Relaxed crystal structures

Sc15TaW16N48 (P1), relaxed in r2SCAN:
{"group": "P1", "cell": {"a": 10.585, "b": 10.585, "c": 11.193, "alpha": 116.56, "beta": 87.87, "gamma": 60.78}, "sites": [["Ta", "1a", 0.993, 0.5168, 0.5048], ["Sc", "1a", 0.2567, 0.9981, 0.2504], ["Sc", "1a", -0.0012, 0.5039, 0.9998], ["Sc", "1a", 0.2549, 1, 0.7532], ["Sc", "1a", -0.0028, 1.0077, 0.5015], ["Sc", "1a", 0.2581, 0.4936, 0.2492], ["Sc", "1a", -0.0023, 1.0063, 1.001], ["Sc", "1a", 0.2566, 0.4965, 0.7502], ["Sc", "1a", 0.498, 0.5028, 0.5008], ["Sc", "1a", 0.757, 0.9992, 0.2525], ["Sc", "1a", 0.4991, 0.5051, 1.0019], ["Sc", "1a", 0.756, 0.9983, 0.751], ["Sc", "1a", 0.4992, 1.006, 0.5011], ["Sc", "1a", 0.7594, 0.4957, 0.2488], ["Sc", "1a", 0.4978, 1.0064, 1], ["Sc", "1a", 0.7551, 0.4978, 0.7506], ["W", "1a", 0.3962, 0.7254, 0.3291], ["W", "1a", 0.1467, 0.2222, 0.0786], ["W", "1a", 0.3946, 0.7239, 0.8313], ["W", "1a", 0.1464, 0.2226, 0.5796], ["W", "1a", 0.3999, 0.216, 0.3269], ["W", "1a", 0.1489, 0.7237, 0.0801], ["W", "1a", 0.395, 0.2253, 0.8304], ["W", "1a", 0.1506, 0.7241, 0.5767], ["W", "1a", 0.901, 0.7255, 0.3255], ["W", "1a", 0.6462, 0.2238, 0.0809], ["W", "1a", 0.8949, 0.7239, 0.8309], ["W", "1a", 0.6455, 0.2242, 0.5807], ["W", "1a", 0.8934, 0.2274, 0.3298], ["W", "1a", 0.6467, 0.7239, 0.0803], ["W", "1a", 0.8934, 0.2254, 0.8305], ["W", "1a", 0.6398, 0.7244, 0.5781], ["N", "1a", 0.3331, 0.13, 0.4153], ["N", "1a", 0.0258, 0.2716, 0.4225], ["N", "1a", 0.2197, 0.9456, 0.4163], ["N", "1a", 0.2803, 0.1312, 0.1628], ["N", "1a", 0.4671, 0.747, 0.1683], ["N", "1a", 0.0838, 0.9494, 0.1739], ["N", "1a", 0.333, 0.1297, 0.9143], ["N", "1a", 0.0287, 0.2535, 0.9205], ["N", "1a", 0.2194, 0.9428, 0.915], ["N", "1a", 0.2777, 0.1366, 0.6667], ["N", "1a", 0.4682, 0.7468, 0.6677], ["N", "1a", 0.0841, 0.9489, 0.6721], ["N", "1a", 0.3314, 0.63, 0.4164], ["N", "1a", 0.0312, 0.7542, 0.4213], ["N", "1a", 0.2073, 0.4377, 0.4124], ["N", "1a", 0.279, 0.6351, 0.1679], ["N", "1a", 0.4673, 0.2459, 0.1669], ["N", "1a", 0.0847, 0.4475, 0.1686], ["N", "1a", 0.3311, 0.6321, 0.9178], ["N", "1a", 0.0285, 0.7537, 0.9212], ["N", "1a", 0.2197, 0.4438, 0.9163], ["N", "1a", 0.2783, 0.6333, 0.6654], ["N", "1a", 0.4678, 0.2455, 0.6664], ["N", "1a", 0.0847, 0.45, 0.6671], ["N", "1a", 0.8327, 0.1344, 0.417], ["N", "1a", 0.5276, 0.2542, 0.4232], ["N", "1a", 0.7214, 0.9416, 0.4164], ["N", "1a", 0.7796, 0.1354, 0.1674], ["N", "1a", 0.9668, 0.7463, 0.1668], ["N", "1a", 0.5814, 0.9518, 0.1749], ["N", "1a", 0.8314, 0.1316, 0.9162], ["N", "1a", 0.5285, 0.2542, 0.9222], ["N", "1a", 0.7205, 0.9428, 0.9149], ["N", "1a", 0.7802, 0.1343, 0.6662], ["N", "1a", 0.9652, 0.741, 0.6585], ["N", "1a", 0.5858, 0.9462, 0.6699], ["N", "1a", 0.8495, 0.6155, 0.4129], ["N", "1a", 0.5327, 0.7522, 0.4218], ["N", "1a", 0.7175, 0.4441, 0.4149], ["N", "1a", 0.7789, 0.6347, 0.1665], ["N", "1a", 0.9672, 0.2449, 0.1642], ["N", "1a", 0.583, 0.4495, 0.1731], ["N", "1a", 0.8307, 0.6327, 0.9167], ["N", "1a", 0.528, 0.7544, 0.9222], ["N", "1a", 0.7193, 0.4449, 0.917], ["N", "1a", 0.7855, 0.6248, 0.6579], ["N", "1a", 0.9671, 0.2476, 0.6656], ["N", "1a", 0.5821, 0.4504, 0.6727]]}

Sc15HfW16N48 (P1), relaxed in r2SCAN:
{"group": "P1", "cell": {"a": 10.602, "b": 10.601, "c": 11.181, "alpha": 116.49, "beta": 87.71, "gamma": 60.85}, "sites": [["Hf", "1a", 0.9974, 0.5074, 0.4993], ["Sc", "1a", 0.2569, 0.9974, 0.2501], ["Sc", "1a", -0.0018, 0.5056, 1.0002], ["Sc", "1a", 0.2563, 0.9987, 0.7526], ["Sc", "1a", -0.0024, 1.0065, 0.5007], ["Sc", "1a", 0.2594, 0.4945, 0.2495], ["Sc", "1a", -0.0017, 1.0061, 1.0003], ["Sc", "1a", 0.2571, 0.4963, 0.7503], ["Sc", "1a", 0.4983, 0.5047, 0.5006], ["Sc", "1a", 0.7584, 0.9965, 0.2503], ["Sc", "1a", 0.4986, 0.506, 1.001], ["Sc", "1a", 0.7581, 0.9969, 0.7505], ["Sc", "1a", 0.4987, 1.0072, 0.5006], ["Sc", "1a", 0.7589, 0.4964, 0.2494], ["Sc", "1a", 0.498, 1.0063, 1], ["Sc", "1a", 0.7567, 0.4975, 0.7504], ["W", "1a", 0.3956, 0.7263, 0.3302], ["W", "1a", 0.1469, 0.2233, 0.0799], ["W", "1a", 0.3949, 0.7248, 0.831], ["W", "1a", 0.1473, 0.2212, 0.5799], ["W", "1a", 0.3986, 0.2207, 0.3286], ["W", "1a", 0.1482, 0.7232, 0.0803], ["W", "1a", 0.3953, 0.2261, 0.831], ["W", "1a", 0.1497, 0.7243, 0.5792], ["W", "1a", 0.8974, 0.7261, 0.3286], ["W", "1a", 0.6471, 0.2239, 0.0807], ["W", "1a", 0.895, 0.7253, 0.8308], ["W", "1a", 0.6466, 0.2241, 0.5809], ["W", "1a", 0.8934, 0.2257, 0.3294], ["W", "1a", 0.6468, 0.7239, 0.0802], ["W", "1a", 0.8943, 0.2261, 0.8309], ["W", "1a", 0.6418, 0.7263, 0.58], ["N", "1a", 0.3326, 0.1305, 0.4154], ["N", "1a", 0.0277, 0.2592, 0.4208], ["N", "1a", 0.2199, 0.9451, 0.4171], ["N", "1a", 0.2795, 0.1333, 0.165], ["N", "1a", 0.4674, 0.7461, 0.1671], ["N", "1a", 0.0842, 0.9481, 0.1725], ["N", "1a", 0.332, 0.1312, 0.9155], ["N", "1a", 0.0281, 0.2545, 0.9219], ["N", "1a", 0.2203, 0.9432, 0.9161], ["N", "1a", 0.2787, 0.1357, 0.6669], ["N", "1a", 0.4672, 0.7465, 0.6666], ["N", "1a", 0.0841, 0.9489, 0.673], ["N", "1a", 0.3313, 0.6315, 0.4166], ["N", "1a", 0.0289, 0.7541, 0.4223], ["N", "1a", 0.2182, 0.4408, 0.4138], ["N", "1a", 0.2791, 0.6358, 0.1676], ["N", "1a", 0.4682, 0.2447, 0.1657], ["N", "1a", 0.0846, 0.448, 0.1719], ["N", "1a", 0.3314, 0.6314, 0.9166], ["N", "1a", 0.0282, 0.7542, 0.9216], ["N", "1a", 0.22, 0.444, 0.9165], ["N", "1a", 0.2793, 0.6341, 0.6663], ["N", "1a", 0.4675, 0.2457, 0.6661], ["N", "1a", 0.0845, 0.4477, 0.6685], ["N", "1a", 0.8319, 0.132, 0.416], ["N", "1a", 0.5286, 0.2537, 0.4224], ["N", "1a", 0.721, 0.9432, 0.4165], ["N", "1a", 0.7799, 0.1348, 0.1668], ["N", "1a", 0.9674, 0.7452, 0.1661], ["N", "1a", 0.583, 0.9497, 0.1732], ["N", "1a", 0.8314, 0.1315, 0.916], ["N", "1a", 0.5281, 0.2548, 0.9227], ["N", "1a", 0.7207, 0.9432, 0.9157], ["N", "1a", 0.7797, 0.1348, 0.6664], ["N", "1a", 0.967, 0.7429, 0.6621], ["N", "1a", 0.5842, 0.9485, 0.672], ["N", "1a", 0.8366, 0.6259, 0.4138], ["N", "1a", 0.5294, 0.7543, 0.4227], ["N", "1a", 0.7193, 0.443, 0.4153], ["N", "1a", 0.779, 0.6351, 0.166], ["N", "1a", 0.9672, 0.2454, 0.165], ["N", "1a", 0.5834, 0.4489, 0.1732], ["N", "1a", 0.8315, 0.6314, 0.9156], ["N", "1a", 0.5282, 0.7542, 0.9221], ["N", "1a", 0.7199, 0.4444, 0.9169], ["N", "1a", 0.7811, 0.6307, 0.6618], ["N", "1a", 0.9674, 0.2458, 0.6656], ["N", "1a", 0.5835, 0.4491, 0.6723]]}

Sc15IrW16N48 (P1), relaxed in r2SCAN:
{"group": "P1", "cell": {"a": 10.708, "b": 10.572, "c": 11.495, "alpha": 119.38, "beta": 90.15, "gamma": 59.61}, "sites": [["Ir", "1a", 0.9927, 0.5208, 0.5246], ["Sc", "1a", 0.2499, 0.995, 0.2491], ["Sc", "1a", 0.0082, 0.4936, 1.0006], ["Sc", "1a", 0.2473, 0.9898, 0.747], ["Sc", "1a", 0.0086, 0.9944, 0.5007], ["Sc", "1a", 0.2472, 0.4954, 0.2495], ["Sc", "1a", 0.0076, 0.9955, 1.001], ["Sc", "1a", 0.2496, 0.496, 0.7512], ["Sc", "1a", 0.5056, 0.496, 0.4993], ["Sc", "1a", 0.7478, 0.9971, 0.2525], ["Sc", "1a", 0.5079, 0.4947, 1.0002], ["Sc", "1a", 0.7399, 1.0054, 0.7554], ["Sc", "1a", 0.5092, 0.9935, 0.5005], ["Sc", "1a", 0.7487, 0.4922, 0.2481], ["Sc", "1a", 0.5051, 0.9958, 1.0025], ["Sc", "1a", 0.7501, 0.4902, 0.7501], ["W", "1a", 0.3971, 0.7081, 0.3296], ["W", "1a", 0.1451, 0.2084, 0.0796], ["W", "1a", 0.3983, 0.7076, 0.8297], ["W", "1a", 0.1473, 0.2063, 0.5771], ["W", "1a", 0.3956, 0.2067, 0.3298], ["W", "1a", 0.1431, 0.7106, 0.0813], ["W", "1a", 0.3944, 0.2085, 0.83], ["W", "1a", 0.1372, 0.7023, 0.577], ["W", "1a", 0.8983, 0.7075, 0.3307], ["W", "1a", 0.6428, 0.2091, 0.0826], ["W", "1a", 0.8949, 0.7118, 0.8326], ["W", "1a", 0.6449, 0.2091, 0.5801], ["W", "1a", 0.8988, 0.2118, 0.3318], ["W", "1a", 0.6466, 0.7074, 0.0804], ["W", "1a", 0.8981, 0.2053, 0.8295], ["W", "1a", 0.6515, 0.7021, 0.5765], ["N", "1a", 0.3371, 0.1324, 0.4187], ["N", "1a", 0.0217, 0.2745, 0.4212], ["N", "1a", 0.2145, 0.9551, 0.414], ["N", "1a", 0.2804, 0.1351, 0.1688], ["N", "1a", 0.4708, 0.7512, 0.1654], ["N", "1a", 0.0804, 0.9553, 0.1684], ["N", "1a", 0.334, 0.1367, 0.9204], ["N", "1a", 0.0312, 0.2486, 0.9143], ["N", "1a", 0.2175, 0.9501, 0.9126], ["N", "1a", 0.2775, 0.1394, 0.6711], ["N", "1a", 0.4756, 0.7493, 0.6636], ["N", "1a", 0.0794, 0.949, 0.6641], ["N", "1a", 0.3341, 0.6381, 0.4207], ["N", "1a", 0.033, 0.7483, 0.4145], ["N", "1a", 0.2067, 0.449, 0.4169], ["N", "1a", 0.2775, 0.6395, 0.1717], ["N", "1a", 0.4677, 0.2542, 0.1701], ["N", "1a", 0.0828, 0.4507, 0.1636], ["N", "1a", 0.3348, 0.6393, 0.9218], ["N", "1a", 0.0286, 0.752, 0.9182], ["N", "1a", 0.2161, 0.4526, 0.9157], ["N", "1a", 0.2739, 0.6384, 0.6689], ["N", "1a", 0.471, 0.2509, 0.6663], ["N", "1a", 0.0871, 0.4524, 0.6592], ["N", "1a", 0.8365, 0.1401, 0.4235], ["N", "1a", 0.527, 0.2524, 0.4165], ["N", "1a", 0.7181, 0.951, 0.4164], ["N", "1a", 0.776, 0.1408, 0.1739], ["N", "1a", 0.9701, 0.7526, 0.1676], ["N", "1a", 0.5828, 0.9509, 0.1657], ["N", "1a", 0.8331, 0.1397, 0.9237], ["N", "1a", 0.5256, 0.253, 0.9178], ["N", "1a", 0.7141, 0.9538, 0.9196], ["N", "1a", 0.7764, 0.142, 0.6739], ["N", "1a", 0.9561, 0.7638, 0.6744], ["N", "1a", 0.5835, 0.949, 0.6648], ["N", "1a", 0.8453, 0.6299, 0.4212], ["N", "1a", 0.5305, 0.7505, 0.4145], ["N", "1a", 0.7159, 0.4519, 0.4122], ["N", "1a", 0.7784, 0.6384, 0.1735], ["N", "1a", 0.9711, 0.2496, 0.1642], ["N", "1a", 0.5796, 0.4532, 0.1661], ["N", "1a", 0.8361, 0.6375, 0.9225], ["N", "1a", 0.5307, 0.7499, 0.9153], ["N", "1a", 0.718, 0.4509, 0.916], ["N", "1a", 0.7867, 0.6252, 0.6681], ["N", "1a", 0.9728, 0.2509, 0.6655], ["N", "1a", 0.5798, 0.4533, 0.665]]}
